Relaxed surfaces of YLuSeS (R3m)

Miller indices refer to the conventional cell with roughly a = 3.8 Å, c = 20.3 Å. A slab's termination, or an adsorbate's site, needn't be the most stable one. Unless it was free, the lattice is the bulk crystal's, which may come from another functional.

A (01-12) slab (3 Lu, 3 S, 3 Se and 3 Y atoms), relaxed in RPBE with the first 7 atoms held:
12
Lattice="3.8745 0 0 0 7.2823 0 0 0 23.3359" pbc="T T F"
Se 0 1.095 6.361
Y 1.937 6.372 7.016
S 0 4.462 7.33
Lu 1.937 2.603 7.992
Se 1.937 0.12 9.593
Y 0 5.212 10.061
S 1.937 3.395 10.65
Lu 0 1.59 11.294
Se 0 6.3 12.807
Y 1.937 4.12 13.194
Lu 1.937 0.632 14.095
S 0 2.445 14.14

A (01-12) slab with N added as an adsorbate (6 Lu, 1 N, 6 S, 6 Se and 6 Y atoms), relaxed in RPBE with the first 14 atoms held:
25
Lattice="-7.749 0 0 -3.8745 -7.2823 0 0 0 23.3359" pbc="T T F"
Se -7.749 -6.187 6.361
Se -3.874 -6.187 6.361
Y -5.812 -0.91 7.016
Y -1.937 -0.91 7.016
S -7.749 -2.82 7.33
S -3.874 -2.82 7.33
Lu -9.686 -4.679 7.992
Lu -5.812 -4.679 7.992
Se -9.686 -7.163 9.593
Se -5.812 -7.163 9.593
Y -7.749 -2.071 10.061
Y -3.874 -2.071 10.061
S -9.686 -3.887 10.65
S -5.812 -3.887 10.65
Lu -7.749 -5.628 11.185
Lu -3.874 -5.668 11.343
Se -3.874 -0.859 12.635
Se -7.749 -0.888 13.026
Y -5.739 -3.038 13.135
Y -2.01 -3.038 13.135
S -7.749 -4.658 13.823
S -3.874 -4.791 14.108
Lu -9.354 -6.652 14.495
Lu -6.144 -6.652 14.495
N -7.749 -7.19 15.603

A (01-12) slab with N added as an adsorbate (6 Lu, 1 N, 6 S, 6 Se and 6 Y atoms), relaxed in RPBE with the first 14 atoms held:
25
Lattice="-7.749 0 0 -3.8745 -7.2823 0 0 0 23.3359" pbc="T T F"
Se -7.749 -6.187 6.361
Se -3.874 -6.187 6.361
Y -5.812 -0.91 7.016
Y -1.937 -0.91 7.016
S -7.749 -2.82 7.33
S -3.874 -2.82 7.33
Lu -9.686 -4.679 7.992
Lu -5.812 -4.679 7.992
Se -9.686 -7.163 9.593
Se -5.812 -7.163 9.593
Y -7.749 -2.071 10.061
Y -3.874 -2.071 10.061
S -9.686 -3.887 10.65
S -5.812 -3.887 10.65
Lu -7.799 -5.661 11.252
Lu -3.824 -5.663 11.251
Se -7.73 -0.938 12.744
Se -3.884 -0.937 12.744
Y -5.806 -3.128 13.152
Lu -9.682 -6.592 13.987
S -7.753 -4.794 14.12
S -3.861 -4.793 14.122
Y -1.932 -2.713 14.173
Lu -5.806 -6.726 14.388
N -1.93 -1.153 15.452

A (01-12) slab with N added as an adsorbate (6 Lu, 1 N, 6 S, 6 Se and 6 Y atoms), relaxed in RPBE with the first 14 atoms held:
25
Lattice="-7.749 0 0 -3.8745 -7.2823 0 0 0 23.3359" pbc="T T F"
Se -7.749 -6.187 6.361
Se -3.874 -6.187 6.361
Y -5.812 -0.91 7.016
Y -1.937 -0.91 7.016
S -7.749 -2.82 7.33
S -3.874 -2.82 7.33
Lu -9.686 -4.679 7.992
Lu -5.812 -4.679 7.992
Se -9.686 -7.163 9.593
Se -5.812 -7.163 9.593
Y -7.749 -2.071 10.061
Y -3.874 -2.071 10.061
S -9.686 -3.887 10.65
S -5.812 -3.887 10.65
Lu -3.851 -5.67 11.238
Lu -7.768 -5.65 11.216
Se -7.616 -0.914 12.625
Se -3.867 -0.835 12.721
Y -2.111 -3.061 13.398
S -3.961 -4.929 13.973
Lu -9.699 -6.625 14.127
S -7.728 -4.799 14.209
Lu -5.691 -7.03 14.304
N -1.546 -1.699 15.145
Y -7.387 -2.268 15.526

A (01-12) slab (6 Lu, 6 S, 6 Se and 6 Y atoms), relaxed in RPBE with the first 14 atoms held:
24
Lattice="-7.749 0 0 -3.8745 -7.2823 0 0 0 23.3359" pbc="T T F"
Se -7.749 -6.187 6.361
Se -3.874 -6.187 6.361
Y -5.812 -0.91 7.016
Y -1.937 -0.91 7.016
S -7.749 -2.82 7.33
S -3.874 -2.82 7.33
Lu -9.686 -4.679 7.992
Lu -5.812 -4.679 7.992
Se -9.686 -7.163 9.593
Se -5.812 -7.163 9.593
Y -7.749 -2.071 10.061
Y -3.874 -2.071 10.061
S -9.686 -3.887 10.65
S -5.812 -3.887 10.65
Lu -7.749 -5.695 11.296
Lu -3.874 -5.695 11.296
Se -7.748 -0.982 12.794
Se -3.876 -0.981 12.794
Y -5.812 -3.159 13.202
Y -1.938 -3.158 13.202
Lu -9.686 -6.652 14.093
Lu -5.812 -6.65 14.091
S -7.75 -4.836 14.146
S -3.873 -4.836 14.146
